Relaxed point defects in WVNi2B2 (Pmn21)

Each is one defect in a periodic cell, named by the atoms that it adds and removes. Nearby atoms may have rearranged, and its site needn't be the most stable one. Unless it was free, the lattice is the bulk crystal's, which may come from another functional.

One interstitial H atom (B8HNi8V4W4), relaxed in r2SCAN with the lattice free:
25
Lattice="-6.444 0 0 9.666 -5.6548 0.0063 -9.666 -0.0074 6.5315" pbc="T T T"
Ni -3.22 -0.638 0.378
Ni 0.002 -0.614 0.367
B 3.224 -2.761 0.795
B 0.002 -2.744 0.836
W 1.606 -4.418 1.091
W 4.841 -4.418 1.091
V -4.907 -1.596 2.126
V -1.534 -1.596 2.126
B 3.224 -5.574 2.421
B 0.002 -5.535 2.405
H -3.22 -1.779 2.66
Ni -3.22 -3.432 2.875
Ni 0.002 -3.429 2.893
Ni -1.603 -5.065 3.639
Ni 1.606 -5.065 3.639
B -4.844 -2.962 4.131
B -1.597 -2.962 4.131
W -9.664 -1.267 4.397
W -6.442 -1.271 4.365
V -6.442 -4.098 5.404
V -3.22 -4.099 5.41
B -14.491 -0.089 5.676
B -11.282 -0.089 5.676
Ni -11.272 -2.272 6.153
Ni -8.057 -2.272 6.153
